Relaxed structures: Fm-3m Pt(100) on Cm AlGa3N4(010) [wurtzite (11-20)]

15 cells of Pt(100) on 2 of AlGa3N4(010), with [053] along [001]; the film is strained by +1.9% and −4.9% in the plane and +2.0% along its normal. The learned potential PET-MAD placed the film on the substrate, for up to three pairs of terminations. DFT then relaxed up to 6 Å on each side of the interface, with the rest of the substrate held and the rest of the film rigid, and the same atoms of each slab alone.

The interface (Al24Ga72N96Pt90), relaxed in r2SCAN+rVV10:
282
Lattice="-10.9508 0 0 -5.4764 -10.2742 0 0 0 43.2" pbc="T T F"
N -15.55 -9.629 6.841
N -10.075 -9.629 6.841
N -13.671 -7.058 6.949
N -8.196 -7.058 6.949
N -10.048 -4.421 6.883
N -4.573 -4.421 6.883
N -8.239 -1.91 6.897
N -2.764 -1.91 6.897
Ga -9.869 -7.825 7.105
Ga -4.394 -7.825 7.105
Ga -8.414 -5.245 7.09
Ga -2.938 -5.245 7.09
Al -9.859 -2.663 7.124
Al -4.383 -2.663 7.124
Ga -8.394 -0.103 7.093
Ga -2.919 -0.103 7.093
Ga -10.977 -10.272 8.409
Ga -5.502 -10.272 8.409
N -12.781 -9.584 8.45
N -7.306 -9.584 8.45
Al -12.762 -7.685 8.442
Al -7.287 -7.685 8.442
Ga -10.965 -5.12 8.41
Ga -5.49 -5.12 8.41
Ga -7.282 -2.554 8.421
Ga -1.807 -2.554 8.421
N -10.992 -7.071 8.46
N -5.516 -7.071 8.46
N -12.778 -4.493 8.451
N -7.302 -4.493 8.451
N -10.915 -1.951 8.474
N -5.44 -1.951 8.474
N -15.528 -9.641 10.03
N -10.052 -9.641 10.03
N -13.644 -7.101 10.048
N -8.168 -7.101 10.048
N -10.043 -4.46 10.035
N -4.568 -4.46 10.035
N -8.238 -1.939 10.043
N -2.763 -1.939 10.043
Ga -13.69 -10.26 10.067
Ga -8.214 -10.26 10.067
Ga -10.033 -7.693 10.067
Ga -4.557 -7.693 10.067
Ga -8.221 -5.138 10.061
Ga -2.745 -5.138 10.061
Al -10.03 -2.558 10.067
Al -4.554 -2.558 10.067
N -12.769 -9.585 11.623
N -7.293 -9.585 11.623
Al -12.774 -7.687 11.623
Al -7.298 -7.687 11.623
N -10.986 -7.069 11.623
N -5.511 -7.069 11.623
Ga -10.942 -5.117 11.623
Ga -5.466 -5.117 11.623
N -12.775 -4.5 11.623
N -7.3 -4.5 11.623
Ga -7.299 -2.556 11.623
Ga -1.824 -2.556 11.623
N -10.91 -1.962 11.623
N -5.435 -1.962 11.623
Ga -5.476 -0.001 11.623
Ga 0 -0.001 11.623
Ga -13.68 -10.254 13.204
Ga -8.204 -10.254 13.204
N -15.513 -9.637 13.204
N -10.038 -9.637 13.204
Ga -10.037 -7.693 13.204
Ga -4.562 -7.693 13.204
N -13.648 -7.099 13.204
N -8.173 -7.099 13.204
Ga -8.214 -5.138 13.204
Ga -2.738 -5.138 13.204
N -10.03 -4.448 13.204
N -4.555 -4.448 13.204
Al -10.036 -2.55 13.204
Al -4.56 -2.55 13.204
N -8.248 -1.932 13.204
N -2.773 -1.932 13.204
N -12.769 -9.585 14.785
N -7.293 -9.585 14.785
Al -12.774 -7.687 14.785
Al -7.298 -7.687 14.785
N -10.986 -7.069 14.785
N -5.511 -7.069 14.785
Ga -10.942 -5.117 14.785
Ga -5.466 -5.117 14.785
N -12.775 -4.5 14.785
N -7.3 -4.5 14.785
Ga -7.299 -2.556 14.785
Ga -1.824 -2.556 14.785
N -10.91 -1.962 14.785
N -5.435 -1.962 14.785
Ga -5.476 -0.001 14.785
Ga 0 -0.001 14.785
Ga -13.68 -10.254 16.366
Ga -8.204 -10.254 16.366
N -15.513 -9.637 16.366
N -10.038 -9.637 16.366
Ga -10.037 -7.693 16.366
Ga -4.562 -7.693 16.366
N -13.648 -7.099 16.366
N -8.173 -7.099 16.366
Ga -8.214 -5.138 16.366
Ga -2.738 -5.138 16.366
N -10.03 -4.448 16.366
N -4.555 -4.448 16.366
Al -10.036 -2.55 16.366
Al -4.56 -2.55 16.366
N -8.248 -1.932 16.366
N -2.773 -1.932 16.366
N -12.769 -9.585 17.947
N -7.293 -9.585 17.947
Al -12.774 -7.687 17.947
Al -7.298 -7.687 17.947
N -10.986 -7.069 17.947
N -5.511 -7.069 17.947
Ga -10.942 -5.117 17.947
Ga -5.466 -5.117 17.947
N -12.775 -4.5 17.947
N -7.3 -4.5 17.947
Ga -7.299 -2.556 17.947
Ga -1.824 -2.556 17.947
N -10.91 -1.962 17.947
N -5.435 -1.962 17.947
Ga -5.476 -0.001 17.947
Ga 0 -0.001 17.947
Ga -13.682 -10.261 19.514
Ga -8.202 -10.251 19.529
N -15.513 -9.64 19.526
N -10.032 -9.633 19.519
Ga -10.038 -7.692 19.528
Ga -4.564 -7.7 19.522
N -13.655 -7.099 19.525
N -8.178 -7.094 19.527
Ga -8.217 -5.136 19.536
Ga -2.743 -5.143 19.521
N -10.034 -4.456 19.532
N -4.558 -4.451 19.522
Al -10.029 -2.554 19.515
Al -4.554 -2.551 19.511
N -8.241 -1.937 19.523
N -2.767 -1.93 19.52
N -12.762 -9.589 21.081
N -7.295 -9.58 21.115
Al -12.772 -7.697 21.096
Al -7.303 -7.677 21.108
N -10.986 -7.076 21.116
N -5.513 -7.071 21.095
Ga -10.956 -5.13 21.106
Ga -5.488 -5.13 21.082
N -12.788 -4.512 21.108
N -7.314 -4.499 21.14
Ga -7.286 -2.557 21.106
Ga -1.807 -2.568 21.084
N -10.909 -1.961 21.078
N -5.434 -1.954 21.073
Ga -5.473 0 21.091
Ga -0.009 -0.002 21.103
Ga -13.709 -10.273 22.631
N -4.567 -4.442 22.641
Al -4.535 -2.563 22.625
N -8.256 -1.923 22.649
N -2.762 -1.931 22.642
N -15.507 -9.611 22.67
N -10.006 -9.625 22.658
Ga -10.025 -7.698 22.704
Ga -4.56 -7.687 22.687
N -13.662 -7.121 22.681
N -8.199 -7.052 22.68
Ga -2.768 -5.176 22.681
Ga -8.243 -5.102 22.741
N -10.063 -4.452 22.692
Al -10.024 -2.562 22.652
Ga -2.726 0 22.696
N -12.723 -9.646 24.137
N -5.605 -6.93 24.103
N -5.453 -1.961 24.124
N -10.971 -1.889 24.103
Ga -5.467 -10.248 24.242
N -7.255 -9.529 24.189
Al -12.771 -7.766 24.217
Al -7.302 -7.667 24.217
N -11.039 -7.079 24.219
Ga -5.511 -5.034 24.189
N -12.829 -4.53 24.231
Ga -1.861 -2.592 24.23
Ga -5.442 -0.024 24.196
Ga -10.936 -5.146 24.289
N -7.42 -4.302 24.37
Ga -7.392 -2.347 24.364
Pt -4.077 -2.321 25.695
Pt -9.755 -2.084 25.825
Pt -8.828 -4.661 25.919
Pt -3.091 -4.841 25.968
Pt -7.686 -0.309 25.984
Pt -5.122 -6.795 26.14
Pt -7.583 -9.798 26.236
Pt -10.676 -7.535 26.239
Pt -6.053 -3.99 26.349
Pt -10.205 -10.206 26.5
Pt -15.776 -9.382 26.462
Pt -8.016 -7.075 26.461
Pt -13.439 -7.965 26.553
Pt -1.439 -2.173 26.643
Pt -11.43 -4.785 26.691
Pt -7.968 -2.465 27.771
Pt -5.495 -1.847 28.32
Pt -11.753 -9.253 28.39
Pt -9.136 -8.596 28.407
Pt -6.482 -8.065 28.4
Pt -9.753 -5.875 28.39
Pt -7.207 -5.229 28.383
Pt -4.611 -4.555 28.354
Pt -2.987 -1.025 28.42
Pt -14.19 -10.195 28.472
Pt -4.029 -7.171 28.53
Pt -12.381 -6.518 28.494
Pt -10.428 -3.09 28.481
Pt -0.356 -0.494 28.471
Pt -2.154 -3.802 28.561
Pt -6.383 -3.457 30.323
Pt -7.482 -9.62 30.445
Pt -4.896 -9.004 30.419
Pt -13.292 -8.292 30.425
Pt -10.732 -7.597 30.442
Pt -8.175 -6.895 30.382
Pt -8.867 -4.173 30.397
Pt -3.851 -2.753 30.415
Pt -9.615 -1.49 30.447
Pt -7.084 -0.796 30.396
Pt -4.575 -0.046 30.377
Pt -5.644 -6.207 30.451
Pt -3.084 -5.487 30.459
Pt -11.428 -4.854 30.456
Pt -1.267 -2.09 30.467
Pt -14.212 -9.983 32.41
Pt -11.657 -9.299 32.41
Pt -9.101 -8.614 32.41
Pt -6.546 -7.929 32.41
Pt -3.991 -7.244 32.41
Pt -12.386 -6.559 32.41
Pt -9.831 -5.874 32.41
Pt -7.276 -5.189 32.41
Pt -4.721 -4.504 32.41
Pt -2.165 -3.819 32.41
Pt -10.561 -3.134 32.41
Pt -8.006 -2.449 32.41
Pt -5.45 -1.764 32.41
Pt -2.895 -1.079 32.41
Pt -0.34 -0.394 32.41
Pt -7.46 -9.641 34.408
Pt -4.905 -8.956 34.408
Pt -13.3 -8.271 34.408
Pt -10.745 -7.586 34.408
Pt -8.19 -6.901 34.408
Pt -5.635 -6.216 34.408
Pt -3.079 -5.532 34.408
Pt -11.475 -4.846 34.408
Pt -8.92 -4.162 34.408
Pt -6.364 -3.477 34.408
Pt -3.809 -2.792 34.408
Pt -1.254 -2.107 34.408
Pt -9.65 -1.422 34.408
Pt -7.094 -0.737 34.408
Pt -4.539 -0.052 34.408
Pt -14.214 -9.982 36.361
Pt -11.659 -9.297 36.361
Pt -9.103 -8.612 36.361
Pt -6.548 -7.927 36.361
Pt -3.993 -7.242 36.361
Pt -12.389 -6.557 36.361
Pt -9.833 -5.872 36.361
Pt -7.278 -5.187 36.361
Pt -4.723 -4.502 36.361
Pt -2.167 -3.817 36.361
Pt -10.563 -3.132 36.361
Pt -8.008 -2.447 36.361
Pt -5.452 -1.763 36.361
Pt -2.897 -1.078 36.361
Pt -0.342 -0.393 36.361

The strained slab of Fm-3m Pt(100) alone (Pt90), relaxed in r2SCAN+rVV10:
90
Lattice="-10.9508 0 0 -5.4764 -10.2742 0 0 0 23.04" pbc="T T F"
Pt -7.456 -9.657 6.596
Pt -4.901 -8.974 6.596
Pt -13.297 -8.287 6.596
Pt -10.741 -7.604 6.596
Pt -8.186 -6.917 6.596
Pt -5.631 -6.233 6.596
Pt -3.076 -5.548 6.596
Pt -11.471 -4.864 6.596
Pt -8.916 -4.178 6.596
Pt -6.361 -3.493 6.596
Pt -3.805 -2.809 6.596
Pt -1.25 -2.123 6.596
Pt -9.646 -1.439 6.596
Pt -7.091 -0.753 6.596
Pt -4.535 -0.068 6.596
Pt -14.209 -10.001 8.548
Pt -11.654 -9.316 8.548
Pt -9.098 -8.631 8.548
Pt -6.543 -7.946 8.547
Pt -3.988 -7.261 8.548
Pt -12.383 -6.577 8.548
Pt -9.828 -5.892 8.548
Pt -7.273 -5.206 8.548
Pt -4.718 -4.521 8.548
Pt -2.162 -3.837 8.547
Pt -10.558 -3.152 8.548
Pt -8.003 -2.467 8.548
Pt -5.447 -1.782 8.548
Pt -2.892 -1.097 8.548
Pt -0.337 -0.412 8.548
Pt -7.455 -9.66 10.535
Pt -4.9 -8.975 10.534
Pt -13.296 -8.29 10.535
Pt -10.74 -7.605 10.535
Pt -8.185 -6.92 10.535
Pt -5.63 -6.235 10.534
Pt -3.075 -5.55 10.534
Pt -11.47 -4.865 10.534
Pt -8.915 -4.18 10.535
Pt -6.36 -3.495 10.534
Pt -3.804 -2.81 10.534
Pt -1.249 -2.125 10.534
Pt -9.645 -1.44 10.535
Pt -7.089 -0.755 10.535
Pt -4.534 -0.071 10.534
Pt -14.208 -10.003 12.517
Pt -11.653 -9.318 12.517
Pt -9.098 -8.633 12.517
Pt -6.542 -7.948 12.517
Pt -3.987 -7.263 12.517
Pt -12.383 -6.578 12.517
Pt -9.827 -5.893 12.517
Pt -7.272 -5.208 12.517
Pt -4.717 -4.523 12.517
Pt -2.162 -3.838 12.517
Pt -10.557 -3.153 12.517
Pt -8.002 -2.469 12.517
Pt -5.447 -1.784 12.517
Pt -2.891 -1.099 12.517
Pt -0.336 -0.414 12.517
Pt -7.456 -9.661 14.515
Pt -4.901 -8.976 14.515
Pt -13.297 -8.291 14.515
Pt -10.741 -7.606 14.515
Pt -8.186 -6.921 14.515
Pt -5.631 -6.236 14.515
Pt -3.076 -5.551 14.515
Pt -11.471 -4.866 14.515
Pt -8.916 -4.181 14.515
Pt -6.361 -3.496 14.515
Pt -3.805 -2.811 14.515
Pt -1.25 -2.126 14.515
Pt -9.646 -1.441 14.515
Pt -7.09 -0.756 14.515
Pt -4.535 -0.071 14.515
Pt -14.21 -10.001 16.468
Pt -11.655 -9.316 16.468
Pt -9.1 -8.632 16.468
Pt -6.544 -7.947 16.468
Pt -3.989 -7.262 16.468
Pt -12.385 -6.577 16.468
Pt -9.829 -5.892 16.468
Pt -7.274 -5.207 16.468
Pt -4.719 -4.522 16.468
Pt -2.164 -3.837 16.468
Pt -10.559 -3.152 16.468
Pt -8.004 -2.467 16.468
Pt -5.449 -1.782 16.468
Pt -2.893 -1.097 16.468
Pt -0.338 -0.412 16.468
